Relaxed structures from a DFT study of an ordered monolayer of the phosphonic acid C6H7O3P (R-PO(OH)2 → RPO3* + H2, R = phenyl) on bare W(110)

They can include metastable forms, forms that only their symmetry keeps from distorting, and reference structures, such as a clean host or a free molecule. Many lattices were held, and may come from another functional. Learned potentials proposed many of the starting structures, and made any amorphous part.

A slab (12 C, 10 H, 6 O, 2 P and 24 W atoms), relaxed in rev-vdW-DF2 with the first 12 atoms held:
54
Lattice="-4.563 5.1624 0 -3.6504 -5.1624 0 0 0 36" pbc="T T F"
W -2.738 -3.872 1
W -6.388 -1.291 1
W -3.65 -1.291 1
W -0.913 -1.291 1
W -4.563 1.291 1
W -1.825 1.291 1
W -4.563 -2.581 3.235
W -1.825 -2.581 3.235
W -5.476 0 3.235
W -2.738 0 3.235
W 0 0 3.235
W -3.65 2.581 3.235
W -2.737 -3.872 5.49
W -6.392 -1.286 5.459
W -3.65 -1.291 5.475
W -4.564 1.291 5.49
W -1.825 1.29 5.475
W -5.472 3.867 5.459
W -4.612 -2.555 7.697
W -1.853 -2.583 7.725
W -8.176 -0.005 7.717
W -5.448 0.003 7.723
W -2.688 -0.026 7.697
W -3.688 2.587 7.716
O -3.498 -4.941 9.73
O -3.807 2.362 9.731
O -2.056 -2.735 9.773
O -4.562 -2.649 9.758
O -2.739 0.066 9.762
O -5.24 0.151 9.764
P -3.341 -3.476 10.246
P -3.959 0.898 10.245
H -1.148 -0.049 11.939
C -3.334 -3.627 12.025
C -3.989 1.027 12.026
H -3.282 3.07 12.002
H -4.735 -0.982 12.33
H -1.851 -2.099 12.381
C -0.533 0.573 12.595
C -3.574 2.224 12.632
C -2.524 -2.827 12.839
C -4.397 -0.06 12.812
C -0.581 0.429 13.98
C -3.552 2.32 14.023
C -2.573 -2.986 14.225
C -4.365 0.044 14.202
H -1.258 -0.303 14.424
H -3.238 3.255 14.493
C -3.428 -3.932 14.794
H -4.671 -0.807 14.816
C -3.939 1.23 14.806
H -1.932 -2.378 14.865
H -3.465 -4.048 15.881
H -3.917 1.307 15.897

A slab (12 C, 10 H, 6 O, 2 P and 24 W atoms), relaxed in rev-vdW-DF2 with the first 12 atoms held:
54
Lattice="-8.2133 0 0 -0.9126 -5.1624 0 0 0 36" pbc="T T F"
W -8.213 -3.872 1
W -5.476 -3.872 1
W -2.738 -3.872 1
W -6.388 -1.291 1
W -3.65 -1.291 1
W -0.913 -1.291 1
W -7.301 -2.581 3.235
W -4.563 -2.581 3.235
W -1.825 -2.581 3.235
W -5.476 0 3.235
W -2.738 0 3.235
W 0 0 3.235
W -8.214 -3.87 5.466
W -5.474 -3.874 5.466
W -2.738 -3.872 5.466
W -6.388 -1.291 5.477
W -3.65 -1.292 5.49
W -0.913 -1.289 5.491
W -3.688 -5.155 7.718
W -6.439 -5.141 7.705
W -7.249 -2.605 7.704
W -4.518 -2.578 7.725
W -1.787 -2.589 7.718
W -0.045 -0.003 7.727
O -7.292 -2.518 9.758
O -1.591 -2.448 9.758
O -4.405 -2.346 9.753
O -0.157 -0.237 9.755
O -5.481 -0.063 9.762
O -2.969 -0.134 9.758
P -0.309 -1.709 10.249
P -4.25 -0.875 10.249
C -0.371 -1.654 12.031
C -4.182 -0.936 12.03
H -8.148 -5.132 12.159
H -3.725 -4.436 12.183
H -1.737 -3.319 12.182
H -5.53 -2.621 12.156
C -1.146 -2.586 12.737
C -4.926 -1.903 12.718
C -7.835 -0.691 12.72
C -3.4 -0.01 12.737
C -1.162 -2.554 14.129
C -4.9 -1.932 14.112
C -7.854 -0.671 14.115
C -3.377 -0.05 14.129
H -5.495 -2.675 14.646
H -8.168 -5.094 14.65
H -3.676 -4.499 14.681
H -1.771 -3.271 14.682
C -0.405 -1.602 14.818
C -4.131 -1.005 14.817
H -0.42 -1.583 15.912
H -4.11 -1.029 15.91

A slab (12 C, 10 H, 6 O, 2 P and 24 W atoms), relaxed in rev-vdW-DF2 with the first 12 atoms held:
54
Lattice="0 7.7436 0 -5.4756 0 0 0 0 36" pbc="T T F"
W -4.563 1.291 1
W -1.825 1.291 1
W -2.738 3.872 1
W 0 3.872 1
W -3.65 6.453 1
W -0.913 6.453 1
W -2.738 0 3.235
W 0 0 3.235
W -3.65 2.581 3.235
W -0.913 2.581 3.235
W -4.563 5.162 3.235
W -1.825 5.162 3.235
W -4.572 1.291 5.468
W -1.828 1.291 5.494
W -2.733 3.872 5.467
W -0.005 3.872 5.467
W -3.642 6.453 5.467
W -0.91 6.453 5.494
W -2.737 0.026 7.723
W -0.933 2.549 7.732
W -3.714 2.602 7.695
W -4.499 5.14 7.688
W -1.805 5.196 7.737
W -0.003 7.718 7.726
O -3.674 2.577 9.728
O -4.535 5.158 9.719
O -2.691 0.269 9.777
O -1.142 2.386 9.772
O -1.592 5.363 9.775
O -0.056 7.471 9.784
P -2.478 1.741 10.252
P -0.245 5.994 10.254
C -2.533 1.803 12.033
H -3.746 4.846 11.999
C -0.163 5.897 12.037
H -4.436 0.768 12.092
H -0.668 2.874 12.254
H -2.059 6.888 12.362
C -4.531 5.272 12.632
C -3.648 1.246 12.681
C -1.525 2.435 12.771
C -1.187 6.429 12.832
C -4.449 5.197 14.023
C -3.739 1.305 14.071
C -1.628 2.496 14.163
C -1.091 6.359 14.222
H -3.59 4.703 14.483
H -4.602 0.863 14.573
H -0.844 2.994 14.738
C -2.728 1.929 14.81
C -5.459 5.747 14.817
H -1.888 6.783 14.837
H -2.803 1.977 15.901
H -5.387 5.693 15.907

A slab (12 C, 10 H, 6 O, 2 P and 28 W atoms), relaxed in rev-vdW-DF2 with the first 14 atoms held:
58
Lattice="-9.1259 2.5812 0 -0.9126 -5.1624 0 0 0 36" pbc="T T F"
W -2.738 -3.872 1
W -9.126 -1.291 1
W -6.388 -1.291 1
W -3.65 -1.291 1
W -0.913 -1.291 1
W -7.301 1.291 1
W -4.563 1.291 1
W -7.301 -2.581 3.235
W -4.563 -2.581 3.235
W -1.825 -2.581 3.235
W -8.213 0 3.235
W -5.476 0 3.235
W -2.738 0 3.235
W 0 0 3.235
W -2.739 -3.87 5.48
W -9.125 -1.288 5.469
W -6.369 -1.307 5.481
W -3.65 -1.29 5.494
W -0.932 -1.274 5.481
W -7.302 1.288 5.468
W -4.561 1.29 5.48
W -8.213 0.001 7.563
W -7.307 -2.565 7.722
W -4.537 -2.593 7.736
W -1.802 -2.587 7.731
W -5.499 0.008 7.729
W -2.764 0.012 7.739
W -9.12 2.566 7.72
O -7.212 -2.294 9.75
O -4.671 -2.501 9.799
O -1.587 -2.399 9.786
O -0.089 -0.278 9.753
O -5.729 -0.176 9.792
O -2.631 -0.087 9.797
P -5.88 -1.652 10.268
P -1.412 -0.925 10.273
C -5.992 -1.695 12.049
H -9.695 -2.09 12.093
C -1.306 -0.911 12.054
H -5.109 -3.669 12.181
H -6.933 0.253 12.196
H -2.926 -2.325 12.298
C -5.566 -2.843 12.736
C -6.604 -0.639 12.74
C -0.35 -0.105 12.692
C -2.199 -1.688 12.807
C -5.739 -2.921 14.118
C -6.783 -0.731 14.121
C -0.294 -0.079 14.086
C -2.142 -1.648 14.2
H -9.588 -2.033 14.583
H -5.408 -3.815 14.653
H -7.262 0.092 14.657
H -2.84 -2.251 14.786
C -6.348 -1.869 14.808
C -1.191 -0.845 14.838
H -6.487 -1.937 15.89
H -1.148 -0.817 15.93

A slab (12 C, 10 H, 6 O, 2 P and 28 W atoms), relaxed in rev-vdW-DF2 with the first 14 atoms held:
58
Lattice="-9.1259 2.5812 0 -0.9126 -5.1624 0 0 0 36" pbc="T T F"
W -2.738 -3.872 1
W -9.126 -1.291 1
W -6.388 -1.291 1
W -3.65 -1.291 1
W -0.913 -1.291 1
W -7.301 1.291 1
W -4.563 1.291 1
W -7.301 -2.581 3.235
W -4.563 -2.581 3.235
W -1.825 -2.581 3.235
W -8.213 0 3.235
W -5.476 0 3.235
W -2.738 0 3.235
W 0 0 3.235
W -5.462 -3.862 5.47
W -2.73 -3.882 5.472
W -9.131 -1.282 5.493
W -6.396 -1.289 5.485
W -3.645 -1.3 5.484
W -0.924 -1.288 5.495
W -7.312 1.298 5.482
W -5.463 0.057 7.631
W -7.296 -2.565 7.687
W -4.548 -2.598 7.659
W -1.854 -2.595 7.741
W -8.231 -0.035 7.668
W -2.77 0.018 7.74
W -9.121 2.5 7.719
O -5.786 -2.559 9.462
O -7.837 -1.17 9.526
O -1.664 -2.414 9.812
O -0.114 -0.331 9.791
O -2.647 -0.053 9.808
O -5.537 -0.033 9.78
P -6.381 -1.254 10.134
P -1.466 -0.939 10.28
H -8.274 -2.754 11.713
C -6.492 -1.524 11.884
C -1.437 -0.937 12.07
H -3.288 -4.155 12.223
H -9.615 -0.298 12.206
H -4.729 -0.347 12.321
C -7.516 -2.343 12.389
C -5.516 -0.984 12.734
C -0.874 -2.019 12.763
C -1.945 0.165 12.774
C -7.556 -2.619 13.755
C -5.565 -1.269 14.099
C -0.822 -1.997 14.157
C -1.897 0.176 14.169
H -7.436 1.906 14.153
C -6.582 -2.085 14.606
H -3.206 -4.126 14.715
H -9.51 -0.262 14.693
H -4.805 -0.853 14.764
C -1.336 -0.902 14.859
H -6.615 -2.308 15.676
H -1.298 -0.889 15.952

A slab (12 C, 10 H, 6 O, 2 P and 28 W atoms), relaxed in rev-vdW-DF2 with the first 14 atoms held:
58
Lattice="0 7.7436 0 -6.3882 2.5812 0 0 0 36" pbc="T T F"
W -1.825 1.291 1
W -5.476 3.872 1
W -2.738 3.872 1
W 0 3.872 1
W -3.65 6.453 1
W -0.913 6.453 1
W -4.563 9.034 1
W 0 0 3.235
W -3.65 2.581 3.235
W -0.913 2.581 3.235
W -4.563 5.162 3.235
W -1.825 5.162 3.235
W -5.476 7.744 3.235
W -2.738 7.744 3.235
W -1.811 1.279 5.457
W -5.49 3.884 5.458
W -2.736 3.868 5.47
W -0.915 6.445 5.511
W -6.386 6.461 5.512
W -3.65 6.453 5.488
W -4.565 9.039 5.47
W -3.651 2.582 7.583
W -0.931 2.603 7.711
W -4.527 5.107 7.712
W -2.774 7.799 7.71
W -6.369 10.304 7.714
W -1.841 5.19 7.77
W -5.461 7.717 7.77
O -0.783 2.767 9.739
O -0.131 7.557 9.743
O -4.633 5.063 9.786
O -1.748 5.512 9.807
O -5.554 7.395 9.808
O -2.669 7.845 9.783
P -5.824 5.924 10.274
P -1.48 6.983 10.273
H -1.687 3.785 11.983
C -5.983 5.821 12.05
C -1.34 7.085 12.05
H -5.663 9.021 12.023
H -3.35 7.817 12.348
H -3.946 5.185 12.389
C -0.848 3.506 12.626
C -0.112 6.76 12.65
C -2.412 7.532 12.832
C -4.906 5.426 12.853
C -1.008 3.403 14.006
C -6.362 9.438 14.033
C -5.074 5.332 14.235
C -2.266 7.62 14.217
H -1.983 3.609 14.456
H -5.409 9.183 14.502
C -6.315 5.614 14.811
C -1.052 7.278 14.816
H -3.103 7.962 14.83
H -4.232 5.033 14.865
H -0.056 2.952 15.893
H -0.94 7.353 15.901

A slab (6 C, 5 H, 3 O, 1 P and 16 W atoms), relaxed in rev-vdW-DF2 with the first 8 atoms held:
31
Lattice="-5.4756 0 0 -0.9126 -5.1624 0 0 0 36" pbc="T T F"
W -5.476 -3.872 1
W -2.738 -3.872 1
W -3.65 -1.291 1
W -0.913 -1.291 1
W -4.563 -2.581 3.235
W -1.825 -2.581 3.235
W -2.738 0 3.235
W 0 0 3.235
W -5.477 -3.877 5.48
W -2.751 -3.858 5.474
W -3.632 -1.305 5.493
W -0.911 -1.292 5.487
W -0.933 -5.151 7.583
W -3.665 -5.155 7.742
W -4.567 -2.568 7.747
W -1.778 -2.602 7.753
O -1.91 -2.529 9.811
O -4.443 -2.279 9.79
O -2.889 -0.192 9.801
P -3.104 -1.659 10.293
C -3.156 -1.632 12.077
H -4.802 -3.027 12.208
H -1.522 -0.215 12.234
C -4.092 -2.415 12.769
C -2.24 -0.834 12.781
C -4.108 -2.396 14.165
C -2.262 -0.824 14.175
H -4.837 -3.005 14.705
H -1.553 -0.198 14.723
C -3.195 -1.604 14.866
H -3.212 -1.591 15.958

A slab (6 C, 5 H, 3 O, 1 P and 16 W atoms), relaxed in rev-vdW-DF2 with the first 8 atoms held:
31
Lattice="5.4756 0 0 -1.8252 5.1624 0 0 0 36" pbc="T T F"
W 0.913 1.291 1
W 3.65 1.291 1
W 0 3.872 1
W 2.738 3.872 1
W 0 0 3.235
W 2.738 0 3.235
W -0.913 2.581 3.235
W 1.825 2.581 3.235
W 0.933 1.277 5.491
W 3.652 1.291 5.492
W 0 3.87 5.492
W 2.723 3.883 5.458
W 4.534 2.6 7.585
W -0.005 0.014 7.737
W 1.81 2.581 7.737
W 0.95 5.135 7.762
O 2.651 0.06 9.803
O 0.114 0.27 9.796
O 1.605 2.381 9.796
P 1.448 0.91 10.29
C 1.449 0.913 12.075
H -0.318 2.167 12.215
H 1.385 4.83 12.225
C 2.442 0.215 12.778
C 0.455 1.623 12.767
C 2.436 0.231 14.174
C 0.457 1.632 14.161
H -0.317 2.185 14.698
H 1.384 4.85 14.721
C 1.447 0.937 14.863
H 1.446 0.947 15.956

A slab (6 C, 5 H, 3 O, 1 P and 16 W atoms), relaxed in rev-vdW-DF2 with the first 8 atoms held:
31
Lattice="5.4756 0 0 -1.8252 5.1624 0 0 0 36" pbc="T T F"
W 0.913 1.291 1
W 3.65 1.291 1
W 0 3.872 1
W 2.738 3.872 1
W 0 0 3.235
W 2.738 0 3.235
W -0.913 2.581 3.235
W 1.825 2.581 3.235
W 0.915 1.294 5.495
W 3.645 1.29 5.5
W 0.001 3.867 5.5
W 2.731 3.863 5.459
W 2.784 0.015 7.656
W -0.914 2.63 7.657
W 1.843 2.607 7.733
W 3.625 5.128 7.681
O 2.379 1.2 9.523
O 0.338 2.644 9.523
O 0.072 0.104 9.843
P 0.937 1.326 10.16
C 1.12 1.585 11.915
H 2.924 0.391 12.051
H -0.634 2.851 12.057
C 2.187 0.984 12.601
C 0.183 2.37 12.604
C 2.308 1.166 13.978
C 0.312 2.544 13.982
H 3.142 0.704 14.512
H -0.413 3.16 14.519
C 1.371 1.941 14.668
H 1.471 2.083 15.747
